Relaxed structures from a DFT study of Cd on Ga's site at the intrinsic stacking fault on (111) in GaP (F-43m)

They can include metastable forms, forms that only their symmetry keeps from distorting, and reference structures, such as a clean host or a free molecule. Many lattices were held, and may come from another functional. Learned potentials proposed many of the starting structures, and made any amorphous part.

A periodic cell with the fault and a point defect at one site (1 Cd, 95 Ga and 96 P atoms, charge -1), relaxed in r2SCAN:
192
Lattice="11.5961 -6.695 0 0 13.3901 0 0 0 25.2799" pbc="T T T"
P 5.797 -3.348 2.347
P 7.73 0.001 2.347
P 9.664 3.348 2.347
P 0 6.694 2.347
P 3.865 6.693 2.347
P 7.731 6.695 2.347
P 9.665 -3.349 2.353
P 0 0 2.351
P 3.865 0 2.351
P 1.933 3.347 2.351
P 5.796 3.346 2.353
P 1.933 10.045 2.353
Ga 7.729 -4.462 3.138
Ga 1.933 -1.113 3.147
Ga 5.798 -1.116 3.141
Ga 9.661 -1.116 3.138
Ga 0.002 2.23 3.147
Ga 3.863 2.23 3.147
Ga 7.733 2.233 3.138
Ga 1.933 5.579 3.141
Ga 5.8 5.58 3.138
Ga 9.663 5.579 3.142
Ga 0 8.925 3.138
Ga 3.865 8.924 3.138
P 7.727 -4.461 5.499
P 1.933 -1.113 5.509
P 5.797 -1.116 5.504
P 9.659 -1.115 5.499
P 0.003 2.229 5.509
P 3.863 2.229 5.509
P 7.735 2.234 5.499
P 1.932 5.578 5.504
P 5.802 5.58 5.499
P 9.664 5.579 5.504
P 0.001 8.922 5.499
P 3.864 8.921 5.499
Ga 9.658 -5.575 6.292
Ga 7.73 -2.231 6.298
Ga 11.59 -2.231 6.291
Ga 1.933 1.116 6.328
Ga 5.803 1.12 6.291
Ga 9.664 1.115 6.295
Ga 3.872 4.465 6.292
Ga 7.732 4.464 6.299
Ga 1.933 7.809 6.298
Ga 5.798 7.81 6.294
Ga 0.001 11.151 6.291
Ga 3.864 11.151 6.291
P 11.588 -2.227 8.646
P 5.808 1.12 8.646
P 3.874 4.469 8.647
P 11.595 4.453 8.646
P 9.654 7.814 8.646
P 3.866 11.148 8.646
P 7.731 -2.232 8.66
P 1.933 1.115 8.686
P 9.663 1.116 8.654
P 7.731 4.463 8.661
P 1.932 7.811 8.66
P 5.798 7.81 8.654
Ga 9.665 -3.349 9.459
Ga 3.89 -0.015 9.452
Ga 7.733 0.001 9.457
Ga 11.594 0.001 9.456
Ga 5.797 3.346 9.46
Ga 9.664 3.345 9.457
Ga 1.933 3.375 9.452
Ga 3.867 6.696 9.457
Ga 7.729 6.696 9.457
Ga 11.572 6.68 9.453
Ga 1.933 10.044 9.459
Ga 5.798 10.039 9.456
P 9.677 -3.355 11.835
P 3.974 -0.062 11.786
P 7.762 -0.009 11.831
P 11.589 0.029 11.83
P 5.785 3.34 11.836
P 9.641 3.326 11.831
P 1.934 3.471 11.786
P 11.489 6.633 11.786
P 3.873 6.725 11.831
P 7.701 6.686 11.831
P 5.82 10.021 11.831
P 1.933 10.058 11.835
Ga 3.897 -2.235 12.61
Ga 7.743 -2.239 12.616
Cd 1.934 1.115 12.641
Ga 5.819 1.09 12.61
Ga 9.664 1.115 12.627
Ga 0.013 4.492 12.61
Ga 3.853 4.493 12.61
Ga 7.719 4.456 12.617
Ga 11.564 4.459 12.61
Ga 1.933 7.825 12.616
Ga 5.798 7.811 12.627
Ga 9.644 7.785 12.61
P 3.868 -2.223 14.999
P 7.732 -2.232 15
P 5.793 1.11 14.999
P 9.664 1.116 15.009
P 0.008 4.461 14.999
P 3.858 4.462 15
P 7.73 4.463 15.001
P 11.595 4.471 14.999
P 1.933 7.813 15
P 5.799 7.812 15.009
P 9.669 7.806 14.999
P 1.933 1.116 15.145
Ga 5.794 -3.342 15.789
Ga 9.669 -3.35 15.78
Ga 0.006 0.003 15.827
Ga 3.861 0.004 15.828
Ga 7.725 0.002 15.788
Ga 1.934 3.342 15.828
Ga 5.794 3.345 15.781
Ga 9.669 3.353 15.788
Ga 0.002 6.689 15.789
Ga 3.864 6.69 15.788
Ga 7.738 6.697 15.789
Ga 1.934 10.049 15.78
P 5.802 -3.347 18.162
P 9.666 -3.349 18.155
P 3.883 -0.01 18.194
P 7.732 -0.003 18.162
P 5.795 3.346 18.156
P 9.66 3.349 18.162
P 1.933 3.368 18.194
P 0.002 6.698 18.162
P 3.863 6.698 18.162
P 7.729 6.692 18.162
P 11.579 6.685 18.194
P 1.933 10.046 18.155
Ga 7.734 -4.465 18.944
Ga 9.666 -1.117 18.944
Ga 7.728 2.23 18.944
Ga 5.795 5.578 18.944
Ga 0 8.931 18.944
Ga 3.865 8.93 18.944
Ga 1.933 -1.115 18.952
Ga 5.808 -1.121 18.968
Ga 0.001 2.232 18.952
Ga 3.864 2.231 18.952
Ga 1.933 5.591 18.968
Ga 9.654 5.574 18.968
P 7.732 -4.465 21.316
P 11.595 -4.462 21.323
P 5.806 -1.121 21.334
P 9.665 -1.116 21.316
P 3.867 2.233 21.323
P 7.729 2.231 21.316
P 1.932 5.589 21.334
P 5.796 5.578 21.316
P 9.656 5.575 21.333
P -0.001 8.929 21.316
P 3.865 8.928 21.316
P 1.933 12.273 21.323
Ga 9.663 -5.579 22.109
Ga 3.866 -2.232 22.109
Ga 7.738 -2.236 22.113
Ga 1.933 1.116 22.107
Ga 5.798 1.115 22.109
Ga 9.663 1.116 22.103
Ga 0 4.464 22.109
Ga 3.864 4.465 22.109
Ga 7.724 4.46 22.112
Ga 1.932 7.819 22.113
Ga 5.798 7.811 22.103
Ga -0.001 11.158 22.109
P 9.663 -5.579 24.476
P 3.865 -2.232 24.476
P 7.735 -2.234 24.479
P 1.933 1.116 24.475
P 5.798 1.116 24.476
P 9.663 1.116 24.471
P 0 4.463 24.476
P 3.865 4.463 24.476
P 7.727 4.461 24.478
P 1.932 7.816 24.479
P 5.798 7.811 24.471
P 0 11.158 24.476
Ga 5.799 -3.348 25.263
Ga 9.667 -3.349 25.269
Ga 0 0 25.266
Ga 3.865 0 25.265
Ga 7.731 0 25.263
Ga 1.933 3.347 25.265
Ga 5.795 3.346 25.269
Ga 9.663 3.347 25.263
Ga 0 6.696 25.263
Ga 3.865 6.696 25.263
Ga 7.73 6.695 25.263
Ga 1.933 10.046 25.269

A periodic cell with the fault and a point defect at one site (1 Cd, 95 Ga and 96 P atoms, charge -1), relaxed in r2SCAN:
192
Lattice="11.5961 -6.695 0 0 13.3901 0 0 0 25.2799" pbc="T T T"
P 5.788 -3.341 2.339
P 9.664 -3.349 2.346
P 3.864 0.001 2.347
P 1.933 3.345 2.346
P 9.666 3.349 2.346
P 5.809 3.354 2.339
P 0.001 6.683 2.34
P 7.734 6.696 2.346
P 1.932 10.043 2.347
P 0.001 0 2.352
P 7.731 0 2.352
P 3.866 6.695 2.352
Ga 7.72 -4.456 3.124
Ga 5.795 -1.112 3.143
Ga 9.663 -1.121 3.143
Ga 3.878 2.239 3.125
Ga 7.737 2.234 3.143
Ga 1.935 5.574 3.144
Ga 5.803 5.583 3.143
Ga 0.001 8.913 3.125
Ga 3.862 8.928 3.143
Ga 1.933 -1.116 3.152
Ga 0.001 2.231 3.151
Ga 9.665 5.58 3.151
P 7.712 -4.452 5.476
P 1.928 -1.113 5.51
P 5.793 -1.111 5.506
P 9.663 -1.123 5.506
P 0.001 2.225 5.51
P 3.885 2.243 5.476
P 7.738 2.235 5.506
P 1.934 5.571 5.506
P 5.805 5.583 5.506
P 9.67 5.582 5.51
P 0.001 8.904 5.476
P 3.859 8.929 5.506
Ga 9.635 -5.562 6.291
Ga 3.858 -2.227 6.304
Ga 7.723 -2.231 6.294
Ga 1.963 1.132 6.292
Ga 5.803 1.123 6.295
Ga 9.667 1.109 6.294
Ga 0 4.453 6.304
Ga 3.874 4.464 6.295
Ga 7.74 4.469 6.304
Ga 1.93 7.803 6.294
Ga 5.794 7.817 6.294
Ga 0.001 11.124 6.291
P 9.558 -5.52 8.616
P 2.038 1.176 8.616
P 0 11.037 8.617
P 3.853 -2.225 8.668
P 7.708 -2.213 8.659
P 5.826 1.127 8.659
P 9.659 1.086 8.659
P 0 4.449 8.668
P 3.888 4.481 8.659
P 7.743 4.47 8.668
P 1.938 7.781 8.659
P 5.77 7.821 8.658
Ga 5.785 -3.34 9.448
Ga 9.631 -3.344 9.438
Ga 3.886 0.025 9.438
Ga 7.731 0 9.449
Ga 9.676 3.317 9.438
Ga 1.965 3.352 9.439
Ga 5.811 3.355 9.449
Ga 0 6.68 9.448
Ga 3.866 6.695 9.449
Ga 7.711 6.72 9.439
Ga 1.92 10.012 9.438
Cd 0.001 0 9.457
P 9.661 -3.356 11.828
P 5.797 -3.347 11.832
P 3.859 0.005 11.828
P 7.73 0 11.832
P 1.933 3.339 11.829
P 5.798 3.348 11.832
P 9.67 3.349 11.829
P -0.001 6.694 11.832
P 3.865 6.695 11.832
P 7.736 6.7 11.829
P 1.925 10.045 11.828
P -0.001 -0.001 11.961
Ga 3.86 -2.229 12.616
Ga 7.736 -2.235 12.621
Ga 5.792 1.112 12.621
Ga 9.662 1.122 12.621
Ga -0.001 4.457 12.616
Ga 3.858 4.46 12.621
Ga 7.735 4.466 12.616
Ga 1.933 7.817 12.621
Ga 5.802 7.807 12.621
Ga 9.669 -5.584 12.659
Ga 1.925 1.111 12.66
Ga -0.001 11.165 12.659
P 9.65 -5.571 15.037
P 3.862 -2.23 15.004
P 7.73 -2.231 15.005
P 1.947 1.124 15.038
P 5.8 1.116 15.005
P 9.664 1.114 15.005
P 0 4.459 15.004
P 3.867 4.464 15.006
P 7.734 4.465 15.004
P 1.933 7.809 15.005
P 5.797 7.812 15.005
P 0 11.142 15.037
Ga 5.795 -3.346 15.791
Ga 9.661 -3.342 15.805
Ga 0 0 15.791
Ga 3.872 -0.001 15.805
Ga 7.731 0 15.792
Ga 5.801 3.349 15.791
Ga 9.66 3.342 15.805
Ga 1.936 3.353 15.806
Ga 0.001 6.691 15.791
Ga 3.866 6.695 15.792
Ga 7.724 6.694 15.805
Ga 1.937 10.037 15.805
P 5.798 -3.348 18.162
P 9.664 -3.343 18.172
P 0 0 18.163
P 3.87 -0.003 18.172
P 7.731 0 18.162
P 5.798 3.347 18.162
P 9.659 3.344 18.172
P 1.933 3.352 18.172
P 0 6.695 18.162
P 3.866 6.695 18.162
P 7.726 6.692 18.171
P 1.937 10.04 18.172
Ga 7.73 -4.463 18.951
Ga 1.932 -1.115 18.951
Ga 5.802 -1.118 18.954
Ga 9.664 -1.112 18.955
Ga 0 2.231 18.951
Ga 3.866 2.232 18.952
Ga 7.728 2.23 18.954
Ga 1.933 5.583 18.955
Ga 5.795 5.577 18.954
Ga 9.664 5.579 18.95
Ga 0 8.926 18.952
Ga 3.869 8.925 18.954
P 7.731 -4.463 21.319
P 1.932 -1.115 21.318
P 5.8 -1.117 21.321
P 9.664 -1.114 21.321
P 0 2.231 21.318
P 3.866 2.232 21.32
P 7.73 2.23 21.321
P 1.933 5.581 21.321
P 5.797 5.578 21.321
P 9.665 5.58 21.317
P 0.001 8.926 21.32
P 3.867 8.926 21.321
Ga 9.664 -5.579 22.108
Ga 3.865 -2.231 22.105
Ga 7.732 -2.232 22.111
Ga 1.933 1.116 22.109
Ga 5.798 1.115 22.111
Ga 9.664 1.117 22.111
Ga 0.001 4.462 22.105
Ga 3.865 4.463 22.111
Ga 7.732 4.464 22.105
Ga 1.934 7.812 22.111
Ga 5.799 7.81 22.11
Ga 0.001 11.158 22.108
P 9.665 -5.579 24.473
P 3.863 -2.23 24.468
P 7.731 -2.231 24.475
P 1.933 1.115 24.473
P 5.799 1.116 24.475
P 9.664 1.116 24.475
P 0.001 4.46 24.468
P 3.866 4.464 24.475
P 7.735 4.465 24.468
P 1.934 7.811 24.475
P 5.799 7.811 24.475
P 0.001 11.159 24.473
Ga 5.794 -3.345 25.26
Ga 9.665 -3.348 25.265
Ga 0.001 0 25.269
Ga 3.865 0 25.265
Ga 7.732 0 25.268
Ga 1.933 3.347 25.265
Ga 9.665 3.349 25.265
Ga 5.804 3.351 25.26
Ga 0.001 6.689 25.26
Ga 3.866 6.695 25.268
Ga 7.733 6.695 25.264
Ga 1.933 10.044 25.265

A periodic cell with the fault and a point defect at one site (1 Cd, 95 Ga and 96 P atoms, charge -1), relaxed in r2SCAN:
192
Lattice="11.5961 -6.695 0 0 13.3901 0 0 0 25.2799" pbc="T T T"
P 7.732 -0.001 2.346
P 3.866 6.694 2.346
P 5.803 -3.351 2.355
P 9.664 -3.348 2.352
P 0.001 -0.001 2.351
P 3.866 -0.001 2.353
P 1.933 3.347 2.352
P 5.795 3.344 2.356
P 9.664 3.346 2.353
P 0.001 6.699 2.355
P 7.732 6.694 2.352
P 1.934 10.041 2.353
Ga 7.734 -4.466 3.145
Ga 1.933 -1.117 3.142
Ga 5.8 -1.117 3.139
Ga 9.664 -1.116 3.138
Ga 0.001 2.231 3.142
Ga 3.863 2.229 3.146
Ga 7.731 2.23 3.139
Ga 1.934 5.579 3.138
Ga 5.798 5.579 3.138
Ga 9.665 5.578 3.142
Ga 0.001 8.929 3.146
Ga 3.867 8.925 3.139
P 7.732 -4.465 5.509
P 1.931 -1.116 5.508
P 5.798 -1.115 5.503
P 9.662 -1.116 5.502
P -0.001 2.23 5.507
P 3.862 2.23 5.51
P 7.731 2.23 5.502
P 1.933 5.579 5.502
P 5.797 5.58 5.502
P 9.663 5.579 5.507
P -0.001 8.929 5.51
P 3.864 8.926 5.502
Ga 9.664 -5.581 6.305
Ga 3.865 -2.233 6.293
Ga 7.729 -2.231 6.295
Ga 1.93 1.115 6.305
Ga 5.798 1.116 6.295
Ga 9.663 1.114 6.295
Ga -0.001 4.464 6.292
Ga 3.866 4.464 6.295
Ga 7.729 4.462 6.292
Ga 1.932 7.809 6.295
Ga 5.796 7.811 6.295
Ga -0.001 11.16 6.305
P 9.664 -5.58 8.666
P 3.866 -2.233 8.652
P 7.727 -2.23 8.655
P 11.595 -2.229 8.652
P 1.929 1.115 8.666
P 5.799 1.118 8.656
P 9.662 1.113 8.656
P 3.866 4.465 8.655
P 7.727 4.462 8.652
P 11.594 4.466 8.666
P 1.931 7.808 8.655
P 5.794 7.813 8.655
Ga 11.595 -6.695 9.488
Ga 5.796 -3.347 9.458
Ga 9.661 -3.342 9.451
Ga 3.869 -0.002 9.451
Ga 7.729 0 9.456
Ga 11.595 0 9.459
Ga 5.797 3.348 9.459
Ga 9.658 3.345 9.451
Ga 1.932 3.353 9.451
Ga 3.864 6.696 9.456
Ga 7.724 6.693 9.451
Ga 1.936 10.04 9.451
P 5.797 -3.347 11.831
P 9.661 -3.336 11.816
P 3.874 -0.004 11.817
P 7.729 0.001 11.827
P 11.595 0.002 11.832
P 5.796 3.348 11.832
P 9.653 3.342 11.817
P 1.932 3.359 11.817
P 3.864 6.696 11.827
P 7.719 6.691 11.816
P 1.94 10.037 11.817
P -0.001 0.001 11.857
Ga 9.637 -5.564 12.625
Ga 3.863 -2.23 12.631
Ga 7.73 -2.228 12.63
Ga 11.595 -2.232 12.631
Ga 1.956 1.131 12.626
Ga 5.798 1.115 12.631
Ga 9.659 1.116 12.631
Ga 11.595 4.435 12.625
Ga 3.863 4.466 12.631
Ga 7.73 4.465 12.631
Ga 1.934 7.81 12.631
Ga 5.794 7.81 12.63
P 9.555 -5.515 14.958
P 3.853 -2.224 15.005
P 7.71 -2.21 15.005
P 5.827 1.124 15.005
P 9.656 1.088 15.005
P 2.038 1.177 14.959
P 0.001 4.45 15.005
P 3.887 4.485 15.005
P 7.743 4.471 15.005
P 1.941 7.783 15.005
P 5.77 7.82 15.005
P 0 11.034 14.958
Ga 5.786 -3.34 15.785
Ga 9.635 -3.342 15.778
Ga 3.883 0.024 15.778
Ga 7.731 0.001 15.795
Ga 9.674 3.32 15.778
Ga 1.962 3.352 15.778
Ga 5.811 3.355 15.786
Ga 0.001 6.681 15.786
Ga 3.866 6.696 15.795
Ga 7.712 6.718 15.778
Cd 11.593 6.695 15.802
Ga 1.923 10.016 15.779
P 9.67 -3.351 18.157
P 5.799 -3.347 18.158
P 3.861 -0.002 18.156
P 7.732 0 18.166
P 1.93 3.343 18.156
P 5.802 3.349 18.158
P 9.666 3.353 18.157
P 0.002 6.693 18.158
P 3.867 6.695 18.166
P 7.738 6.693 18.157
P 1.933 10.048 18.157
P 0.002 0 18.299
Ga 7.736 -4.465 18.939
Ga 5.793 -1.113 18.944
Ga 9.666 -1.123 18.944
Ga 3.864 2.23 18.939
Ga 7.739 2.236 18.944
Ga 1.934 5.572 18.944
Ga 5.807 5.582 18.944
Ga 0.002 8.93 18.939
Ga 3.861 8.931 18.944
Ga 1.929 -1.113 18.98
Ga 0.002 2.225 18.98
Ga 9.671 5.583 18.98
P 7.735 -4.465 21.314
P 1.953 -1.126 21.349
P 5.802 -1.12 21.318
P 9.668 -1.115 21.318
P 3.866 2.23 21.314
P 7.73 2.231 21.318
P 0.003 2.251 21.348
P 1.934 5.581 21.318
P 5.8 5.576 21.318
P 9.648 5.568 21.348
P 0.003 8.928 21.314
P 3.871 8.927 21.318
Ga 9.668 -5.58 22.108
Ga 3.877 -2.238 22.125
Ga 7.736 -2.233 22.101
Ga 1.934 1.115 22.108
Ga 5.798 1.113 22.101
Ga 9.666 1.118 22.101
Ga 0.003 4.474 22.124
Ga 3.865 4.462 22.101
Ga 7.724 4.457 22.125
Ga 1.936 7.813 22.101
Ga 5.803 7.808 22.101
Ga 0.003 11.159 22.108
P 9.664 -5.579 24.479
P 3.876 -2.238 24.49
P 7.735 -2.234 24.473
P 1.936 1.116 24.479
P 5.799 1.114 24.473
P 9.665 1.116 24.473
P 0.002 4.472 24.49
P 3.866 4.462 24.473
P 7.725 4.457 24.49
P 1.935 7.812 24.473
P 5.802 7.809 24.473
P 0.002 11.155 24.479
Ga 5.808 -3.353 25.269
Ga 9.666 -3.348 25.265
Ga 0.002 -0.001 25.263
Ga 3.868 -0.002 25.265
Ga 7.733 -0.001 25.259
Ga 1.935 3.347 25.265
Ga 5.793 3.342 25.27
Ga 9.665 3.346 25.265
Ga 0.002 6.702 25.269
Ga 3.868 6.694 25.259
Ga 7.733 6.693 25.265
Ga 1.936 10.042 25.265

A periodic cell with the fault and a point defect at one site (1 Cd, 95 Ga and 96 P atoms, charge -1), relaxed in r2SCAN:
192
Lattice="11.5961 -6.695 0 0 13.3901 0 0 0 25.2799" pbc="T T T"
P 5.792 -3.345 2.35
P 9.644 -3.336 2.319
P 7.726 0.005 2.349
P 5.818 3.359 2.319
P 9.67 3.35 2.35
P -0.001 6.688 2.35
P 3.867 6.688 2.349
P 7.736 6.7 2.349
P 1.933 10.02 2.319
P 0.006 0.003 2.355
P 3.86 0.003 2.355
P 1.933 3.341 2.355
Ga 7.727 -4.457 3.139
Ga 11.567 -4.446 3.135
Ga 5.791 -1.111 3.146
Ga 9.656 -1.115 3.139
Ga 3.896 2.249 3.135
Ga 7.735 2.239 3.139
Ga 1.933 5.571 3.146
Ga 5.806 5.58 3.139
Ga 9.671 5.584 3.146
Ga 0.004 8.92 3.139
Ga 3.862 8.92 3.139
Ga 1.933 12.24 3.135
P 11.491 -4.403 5.46
P 5.786 -1.108 5.511
P 9.641 -1.098 5.504
P 7.757 2.242 5.504
P 11.591 2.203 5.505
P 3.971 2.293 5.459
P 1.933 5.566 5.511
P 5.82 5.597 5.504
P 9.675 5.586 5.511
P 3.87 8.899 5.504
P 7.703 8.937 5.504
P 1.932 12.153 5.46
Ga 9.644 -5.555 6.277
Ga 7.718 -2.224 6.288
Ga 11.567 -2.227 6.277
Cd 1.933 1.116 6.287
Ga 5.817 1.14 6.277
Ga 9.663 1.116 6.288
Ga 3.895 4.468 6.277
Ga 7.744 4.471 6.288
Ga 1.933 7.796 6.288
Ga 5.798 7.811 6.288
Ga 0.011 11.13 6.277
Ga 3.854 11.131 6.277
P 9.669 -5.58 8.656
P 3.863 -2.225 8.656
P 7.729 -2.23 8.66
P 5.792 1.115 8.656
P 9.663 1.116 8.66
P 0.004 4.459 8.656
P 3.861 4.459 8.656
P 7.732 4.465 8.66
P 1.933 7.809 8.66
P 5.798 7.811 8.659
P 0.002 11.164 8.656
P 1.933 1.116 8.784
Ga 5.791 -3.344 9.446
Ga 9.666 -3.349 9.446
Ga 7.724 0.006 9.446
Ga 11.595 -0.008 9.446
Ga 5.795 3.346 9.446
Ga 9.671 3.351 9.446
Ga 3.866 6.687 9.446
Ga 7.737 6.701 9.446
Ga 1.933 10.046 9.446
Ga 0.008 0.005 9.482
Ga 3.857 0.005 9.482
Ga 1.933 3.338 9.482
P 5.799 -3.348 11.831
P 9.666 -3.348 11.833
P 7.731 0 11.832
P 5.796 3.347 11.833
P 9.663 3.348 11.832
P 0 6.696 11.832
P 3.865 6.696 11.832
P 7.73 6.695 11.832
P 1.933 10.045 11.834
P 3.88 -0.008 11.862
P 1.932 3.364 11.862
P 11.582 6.687 11.862
Ga 7.732 -2.232 12.624
Ga 11.592 -2.226 12.638
Ga 1.933 1.116 12.62
Ga 5.804 1.117 12.638
Ga 9.663 1.116 12.623
Ga 3.868 4.469 12.638
Ga 7.729 4.463 12.624
Ga 11.594 4.458 12.638
Ga 1.933 7.813 12.624
Ga 5.798 7.811 12.623
Ga 9.657 7.812 12.638
Ga 3.868 11.153 12.638
P 9.66 -5.576 15.016
P 7.73 -2.23 15.006
P 11.592 -2.229 15.016
P 1.933 1.117 15.005
P 5.802 1.119 15.016
P 9.663 1.117 15.005
P 3.87 4.466 15.016
P 7.732 4.465 15.006
P 1.933 7.81 15.006
P 5.798 7.812 15.005
P 0.001 11.155 15.016
P 3.865 11.155 15.016
Ga 5.8 -3.348 15.799
Ga 9.66 -3.344 15.803
Ga 0.001 0.002 15.795
Ga 3.864 0.002 15.795
Ga 7.733 0.001 15.799
Ga 1.933 3.347 15.795
Ga 9.663 3.347 15.799
Ga 5.802 3.351 15.803
Ga -0.001 6.699 15.799
Ga 3.867 6.698 15.799
Ga 7.729 6.696 15.799
Ga 1.933 10.039 15.804
P 5.799 -3.348 18.164
P 9.662 -3.346 18.169
P 0.001 0.001 18.162
P 3.865 0.001 18.161
P 7.732 0 18.165
P 1.933 3.347 18.162
P 5.799 3.349 18.169
P 9.663 3.347 18.165
P 0 6.697 18.165
P 3.866 6.697 18.165
P 7.73 6.695 18.165
P 1.933 10.042 18.169
Ga 5.797 -1.115 18.949
Ga 1.933 5.578 18.949
Ga 9.665 5.58 18.949
Ga 7.731 -4.464 18.956
Ga 1.933 -1.115 18.953
Ga 9.664 -1.114 18.956
Ga 0.001 2.232 18.953
Ga 3.865 2.232 18.953
Ga 7.732 2.231 18.956
Ga 5.798 5.581 18.956
Ga -0.001 8.928 18.956
Ga 3.867 8.927 18.956
P 7.73 -4.463 21.32
P 1.933 -1.114 21.318
P 5.795 -1.114 21.312
P 9.664 -1.115 21.32
P 0.001 2.231 21.318
P 3.865 2.231 21.318
P 7.731 2.232 21.32
P 1.933 5.576 21.312
P 5.798 5.58 21.32
P 9.667 5.581 21.312
P 0 8.927 21.321
P 3.866 8.927 21.32
Ga 9.664 -5.579 22.11
Ga 3.865 -2.23 22.11
Ga 7.726 -2.228 22.104
Ga 1.933 1.116 22.115
Ga 5.797 1.115 22.109
Ga 9.664 1.116 22.114
Ga 0.001 4.463 22.11
Ga 3.865 4.463 22.109
Ga 7.737 4.467 22.104
Ga 1.933 7.805 22.104
Ga 5.799 7.811 22.114
Ga 0 11.16 22.11
P 9.666 -5.577 24.471
P 3.863 -2.23 24.471
P 7.72 -2.225 24.463
P 1.933 1.116 24.477
P 5.796 1.117 24.471
P 9.664 1.116 24.477
P 0 4.461 24.471
P 3.865 4.461 24.471
P 7.743 4.47 24.463
P 1.933 7.798 24.463
P 5.798 7.811 24.477
P 0.003 11.16 24.471
Ga 9.651 -3.339 25.248
Ga 5.812 3.356 25.248
Ga 1.933 10.027 25.248
Ga 5.794 -3.345 25.267
Ga 0.001 0.001 25.276
Ga 3.865 0 25.276
Ga 7.727 0.004 25.267
Ga 1.933 3.347 25.276
Ga 9.669 3.35 25.267
Ga 0 6.69 25.267
Ga 3.867 6.69 25.267
Ga 7.735 6.699 25.267
